Relaxed structures from a DFT study of BO adsorbed on Al-terminated θ-CuAl2(001)

They can include metastable forms and reference structures, such as a clean host or a free molecule. Learned potentials proposed many of the starting structures, and made any amorphous part.

A slab (Al64BCu24O), relaxed in rev-vdW-DF2 with the first 48 atoms held:
90
Lattice="12.0884 0 0 0 12.0884 0 0 0 22.5" pbc="T T F"
Al 3.979 0.957 6
Al 10.023 0.957 6
Al 0.957 2.065 6
Al 7.001 2.065 6
Al 5.088 3.979 6
Al 11.132 3.979 6
Al 2.065 5.088 6
Al 8.11 5.088 6
Al 3.979 7.001 6
Al 10.023 7.001 6
Al 0.957 8.11 6
Al 7.001 8.11 6
Al 5.088 10.023 6
Al 11.132 10.023 6
Al 2.065 11.132 6
Al 8.11 11.132 6
Cu 0 0 7.218
Cu 6.044 0 7.218
Cu 3.022 3.022 7.218
Cu 9.066 3.022 7.218
Cu 0 6.044 7.218
Cu 6.044 6.044 7.218
Cu 3.022 9.066 7.218
Cu 9.066 9.066 7.218
Al 2.065 0.957 8.435
Al 8.11 0.957 8.435
Al 5.088 2.065 8.435
Al 11.132 2.065 8.435
Al 0.957 3.979 8.435
Al 7.001 3.979 8.435
Al 3.979 5.088 8.435
Al 10.023 5.088 8.435
Al 2.065 7.001 8.435
Al 8.11 7.001 8.435
Al 5.088 8.11 8.435
Al 11.132 8.11 8.435
Al 0.957 10.023 8.435
Al 7.001 10.023 8.435
Al 3.979 11.132 8.435
Al 10.023 11.132 8.435
Cu 0 0 9.653
Cu 6.044 0 9.653
Cu 3.022 3.022 9.653
Cu 9.066 3.022 9.653
Cu 0 6.044 9.653
Cu 6.044 6.044 9.653
Cu 3.022 9.066 9.653
Cu 9.066 9.066 9.653
Al 8.157 5.135 10.714
Al 3.991 0.97 10.829
Al 9.995 0.981 10.828
Al 0.92 2.089 10.812
Al 6.973 2.056 10.788
Al 5.078 3.951 10.788
Al 11.123 3.982 10.766
Al 2.074 5.111 10.814
Al 4.002 6.973 10.828
Al 10.041 7.019 10.804
Al 0.96 8.136 10.818
Al 7.005 8.101 10.767
Al 5.111 9.986 10.812
Al 11.158 10.027 10.818
Al 8.133 11.14 10.814
Al 2.092 11.158 10.8
Cu 12.066 0.045 12.128
Cu 2.982 3.009 12.107
Cu 12.069 6.085 12.133
Cu 3.067 9.044 12.129
Cu 9.108 9.047 12.133
Cu 6.031 12.049 12.107
Cu 8.933 3.128 12.217
Cu 6.15 5.911 12.217
B 7.971 4.949 12.961
Al 2.039 0.924 13.1
Al 8.154 0.862 13.078
Al 11.1 2.154 13.105
Al 6.468 3.447 13.139
Al 0.948 3.979 13.119
Al 3.883 5.132 13.078
Al 2.075 7.007 13.128
Al 5.176 8.079 13.103
Al 11.26 8.238 13.071
Al 7.002 10.016 13.118
Al 1.015 10.082 13.143
Al 3.945 11.106 13.1
Al 10.029 11.142 13.128
Al 10.301 4.932 13.258
Al 7.954 7.28 13.258
Al 4.667 1.645 13.435
O 8.766 5.745 13.944

A slab (Al64BCu24O), relaxed in rev-vdW-DF2 with the first 48 atoms held:
90
Lattice="12.0884 0 0 0 12.0884 0 0 0 22.5" pbc="T T F"
Al 3.979 0.957 6
Al 10.023 0.957 6
Al 0.957 2.065 6
Al 7.001 2.065 6
Al 5.088 3.979 6
Al 11.132 3.979 6
Al 2.065 5.088 6
Al 8.11 5.088 6
Al 3.979 7.001 6
Al 10.023 7.001 6
Al 0.957 8.11 6
Al 7.001 8.11 6
Al 5.088 10.023 6
Al 11.132 10.023 6
Al 2.065 11.132 6
Al 8.11 11.132 6
Cu 0 0 7.218
Cu 6.044 0 7.218
Cu 3.022 3.022 7.218
Cu 9.066 3.022 7.218
Cu 0 6.044 7.218
Cu 6.044 6.044 7.218
Cu 3.022 9.066 7.218
Cu 9.066 9.066 7.218
Al 2.065 0.957 8.435
Al 8.11 0.957 8.435
Al 5.088 2.065 8.435
Al 11.132 2.065 8.435
Al 0.957 3.979 8.435
Al 7.001 3.979 8.435
Al 3.979 5.088 8.435
Al 10.023 5.088 8.435
Al 2.065 7.001 8.435
Al 8.11 7.001 8.435
Al 5.088 8.11 8.435
Al 11.132 8.11 8.435
Al 0.957 10.023 8.435
Al 7.001 10.023 8.435
Al 3.979 11.132 8.435
Al 10.023 11.132 8.435
Cu 0 0 9.653
Cu 6.044 0 9.653
Cu 3.022 3.022 9.653
Cu 9.066 3.022 9.653
Cu 0 6.044 9.653
Cu 6.044 6.044 9.653
Cu 3.022 9.066 9.653
Cu 9.066 9.066 9.653
Al 3.97 0.948 10.818
Al 9.997 0.956 10.806
Al 0.933 2.099 10.809
Al 6.986 2.083 10.811
Al 5.105 3.964 10.811
Al 11.112 4.006 10.809
Al 2.083 5.096 10.805
Al 3.978 6.975 10.806
Al 0.961 8.126 10.832
Al 7.028 8.091 10.809
Al 5.122 9.999 10.809
Al 11.148 10.027 10.832
Al 2.079 11.145 10.809
Al 8.118 11.149 10.805
Al 9.991 6.969 10.868
Al 8.106 5.084 10.964
Cu 12.075 0.033 12.124
Cu 3.019 3.015 12.121
Cu 9.043 3.039 12.112
Cu 6.061 6.02 12.112
Cu 0.019 6.084 12.127
Cu 3.055 9.053 12.124
Cu 9.106 9.085 12.127
Cu 6.037 12.085 12.121
Al 2.092 0.921 13.094
Al 5.144 2.121 13.084
Al 11.146 2.117 13.092
Al 0.965 3.977 13.11
Al 2.176 6.924 13.089
Al 5.14 8.124 13.092
Al 11.242 8.22 13.085
Al 7 10.03 13.11
Al 0.997 10.063 13.132
Al 3.943 11.158 13.094
Al 9.946 11.242 13.088
Al 8.071 1.009 13.155
Al 4.031 5.049 13.155
Al 10.34 4.891 13.332
Al 7.917 7.314 13.329
Al 6.967 3.945 13.417
B 8.553 5.528 14.451
O 7.687 4.664 14.944

A slab (Al64BCu24O), relaxed in rev-vdW-DF2 with the first 48 atoms held:
90
Lattice="12.0884 0 0 0 12.0884 0 0 0 22.5" pbc="T T F"
Al 3.979 0.957 6
Al 10.023 0.957 6
Al 0.957 2.065 6
Al 7.001 2.065 6
Al 5.088 3.979 6
Al 11.132 3.979 6
Al 2.065 5.088 6
Al 8.11 5.088 6
Al 3.979 7.001 6
Al 10.023 7.001 6
Al 0.957 8.11 6
Al 7.001 8.11 6
Al 5.088 10.023 6
Al 11.132 10.023 6
Al 2.065 11.132 6
Al 8.11 11.132 6
Cu 0 0 7.218
Cu 6.044 0 7.218
Cu 3.022 3.022 7.218
Cu 9.066 3.022 7.218
Cu 0 6.044 7.218
Cu 6.044 6.044 7.218
Cu 3.022 9.066 7.218
Cu 9.066 9.066 7.218
Al 2.065 0.957 8.435
Al 8.11 0.957 8.435
Al 5.088 2.065 8.435
Al 11.132 2.065 8.435
Al 0.957 3.979 8.435
Al 7.001 3.979 8.435
Al 3.979 5.088 8.435
Al 10.023 5.088 8.435
Al 2.065 7.001 8.435
Al 8.11 7.001 8.435
Al 5.088 8.11 8.435
Al 11.132 8.11 8.435
Al 0.957 10.023 8.435
Al 7.001 10.023 8.435
Al 3.979 11.132 8.435
Al 10.023 11.132 8.435
Cu 0 0 9.653
Cu 6.044 0 9.653
Cu 3.022 3.022 9.653
Cu 9.066 3.022 9.653
Cu 0 6.044 9.653
Cu 6.044 6.044 9.653
Cu 3.022 9.066 9.653
Cu 9.066 9.066 9.653
Al 3.961 0.942 10.811
Al 10.042 0.983 10.809
Al 6.984 2.074 10.805
Al 5.089 3.953 10.806
Al 2.039 5.069 10.809
Al 8.105 5.104 10.832
Al 3.945 6.977 10.809
Al 10.006 7.005 10.831
Al 0.948 8.127 10.805
Al 6.987 8.123 10.809
Al 5.097 10.014 10.817
Al 11.158 10.022 10.806
Al 2.08 11.149 10.811
Al 8.134 11.165 10.809
Al 11.164 3.946 10.867
Al 0.961 2.062 10.964
Cu 0.024 0.017 12.112
Cu 3.006 2.998 12.112
Cu 9.048 3.062 12.127
Cu 6.011 6.031 12.124
Cu 12.049 6.063 12.127
Cu 3.029 9.062 12.121
Cu 9.08 9.099 12.124
Cu 6.048 12.081 12.121
Al 8.102 0.955 13.109
Al 6.891 3.902 13.089
Al 3.927 5.102 13.092
Al 9.912 5.198 13.085
Al 2.067 7.008 13.11
Al 8.07 7.041 13.132
Al 5.124 8.136 13.094
Al 11.209 8.219 13.089
Al 6.975 9.987 13.094
Al 3.925 11.185 13.084
Al 10.009 11.183 13.092
Al 5.036 2.027 13.155
Al 0.995 10.074 13.155
Al 10.818 1.871 13.331
Al 1.151 4.293 13.331
Al 2.102 0.92 13.413
B 0.519 2.504 14.45
O 1.384 1.639 14.942

A slab (Al64BCu24O), relaxed in rev-vdW-DF2 with the first 48 atoms held:
90
Lattice="12.0884 0 0 0 12.0884 0 0 0 22.5" pbc="T T F"
Al 3.979 0.957 6
Al 10.023 0.957 6
Al 0.957 2.065 6
Al 7.001 2.065 6
Al 5.088 3.979 6
Al 11.132 3.979 6
Al 2.065 5.088 6
Al 8.11 5.088 6
Al 3.979 7.001 6
Al 10.023 7.001 6
Al 0.957 8.11 6
Al 7.001 8.11 6
Al 5.088 10.023 6
Al 11.132 10.023 6
Al 2.065 11.132 6
Al 8.11 11.132 6
Cu 0 0 7.218
Cu 6.044 0 7.218
Cu 3.022 3.022 7.218
Cu 9.066 3.022 7.218
Cu 0 6.044 7.218
Cu 6.044 6.044 7.218
Cu 3.022 9.066 7.218
Cu 9.066 9.066 7.218
Al 2.065 0.957 8.435
Al 8.11 0.957 8.435
Al 5.088 2.065 8.435
Al 11.132 2.065 8.435
Al 0.957 3.979 8.435
Al 7.001 3.979 8.435
Al 3.979 5.088 8.435
Al 10.023 5.088 8.435
Al 2.065 7.001 8.435
Al 8.11 7.001 8.435
Al 5.088 8.11 8.435
Al 11.132 8.11 8.435
Al 0.957 10.023 8.435
Al 7.001 10.023 8.435
Al 3.979 11.132 8.435
Al 10.023 11.132 8.435
Cu 0 0 9.653
Cu 6.044 0 9.653
Cu 3.022 3.022 9.653
Cu 9.066 3.022 9.653
Cu 0 6.044 9.653
Cu 6.044 6.044 9.653
Cu 3.022 9.066 9.653
Cu 9.066 9.066 9.653
Al 3.978 0.948 10.811
Al 9.996 0.959 10.789
Al 0.915 2.074 10.795
Al 5.114 3.939 10.796
Al 8.153 5.129 10.816
Al 3.957 6.972 10.801
Al 10.033 7.018 10.793
Al 0.936 8.101 10.826
Al 7.007 8.109 10.826
Al 5.104 10.007 10.821
Al 11.126 10.009 10.835
Al 2.078 11.139 10.821
Al 8.112 11.14 10.777
Al 7.041 2.031 10.878
Al 11.116 3.994 10.865
Al 2.049 5.07 10.854
Cu 9.089 3.101 12.036
Cu 3.006 3.014 12.131
Cu 6.079 6.025 12.129
Cu 3.022 9.072 12.128
Cu 9.072 9.117 12.136
Cu 12.066 12.047 12.12
Cu 6.109 0.017 12.178
Cu 12.077 5.987 12.186
Al 9.803 11.33 13.014
Al 2.067 0.915 13.099
Al 5.071 2.067 13.119
Al 0.834 3.784 13.075
Al 6.932 3.901 13.097
Al 3.977 5.099 13.095
Al 2.12 6.958 13.101
Al 8.221 6.981 13.062
Al 5.097 8.099 13.106
Al 0.879 9.924 13.087
Al 6.945 9.955 13.096
Al 3.966 11.181 13.1
Al 11.101 8.065 13.161
Al 11.043 1.907 13.254
Al 10.053 5.13 13.422
Al 8.042 1.218 13.572
B 9.123 3.015 14.146
O 9.561 4.088 14.846

A slab (Al64BCu24O), relaxed in rev-vdW-DF2 with the first 48 atoms held:
90
Lattice="12.0884 0 0 0 12.0884 0 0 0 22.5" pbc="T T F"
Al 3.979 0.957 6
Al 10.023 0.957 6
Al 0.957 2.065 6
Al 7.001 2.065 6
Al 5.088 3.979 6
Al 11.132 3.979 6
Al 2.065 5.088 6
Al 8.11 5.088 6
Al 3.979 7.001 6
Al 10.023 7.001 6
Al 0.957 8.11 6
Al 7.001 8.11 6
Al 5.088 10.023 6
Al 11.132 10.023 6
Al 2.065 11.132 6
Al 8.11 11.132 6
Cu 0 0 7.218
Cu 6.044 0 7.218
Cu 3.022 3.022 7.218
Cu 9.066 3.022 7.218
Cu 0 6.044 7.218
Cu 6.044 6.044 7.218
Cu 3.022 9.066 7.218
Cu 9.066 9.066 7.218
Al 2.065 0.957 8.435
Al 8.11 0.957 8.435
Al 5.088 2.065 8.435
Al 11.132 2.065 8.435
Al 0.957 3.979 8.435
Al 7.001 3.979 8.435
Al 3.979 5.088 8.435
Al 10.023 5.088 8.435
Al 2.065 7.001 8.435
Al 8.11 7.001 8.435
Al 5.088 8.11 8.435
Al 11.132 8.11 8.435
Al 0.957 10.023 8.435
Al 7.001 10.023 8.435
Al 3.979 11.132 8.435
Al 10.023 11.132 8.435
Cu 0 0 9.653
Cu 6.044 0 9.653
Cu 3.022 3.022 9.653
Cu 9.066 3.022 9.653
Cu 0 6.044 9.653
Cu 6.044 6.044 9.653
Cu 3.022 9.066 9.653
Cu 9.066 9.066 9.653
Al 3.988 0.97 10.844
Al 10.008 0.959 10.824
Al 0.949 2.087 10.822
Al 6.997 2.097 10.775
Al 5.087 3.985 10.826
Al 11.13 3.987 10.85
Al 2.082 5.089 10.812
Al 8.106 5.088 10.805
Al 3.978 6.987 10.837
Al 10.006 6.999 10.788
Al 5.105 10.017 10.783
Al 11.155 10.001 10.813
Al 2.091 11.141 10.817
Al 8.112 11.142 10.812
Al 0.973 8.091 10.855
Al 6.991 8.107 10.876
Cu 6.029 6.04 11.981
Cu 6.037 0.06 12.121
Cu 0.002 12.085 12.126
Cu 3.061 3.037 12.162
Cu 9.055 3.081 12.155
Cu 12.05 6.042 12.159
Cu 3.074 9.002 12.179
Cu 9.027 9.043 12.17
Al 5.28 2.227 13.041
Al 2.121 0.895 13.093
Al 8.13 0.972 13.113
Al 11.175 2.108 13.105
Al 0.951 3.96 13.129
Al 9.822 5.318 13.059
Al 2.157 6.828 13.079
Al 11.166 8.171 13.104
Al 0.965 9.996 13.113
Al 6.906 10.064 13.061
Al 3.983 11.124 13.119
Al 9.967 11.178 13.082
Al 5.168 8.085 13.319
Al 7.142 4.13 13.436
Al 4.067 4.975 13.413
Al 7.878 7.102 13.45
B 5.955 5.83 14.062
O 6.279 7.128 14.61
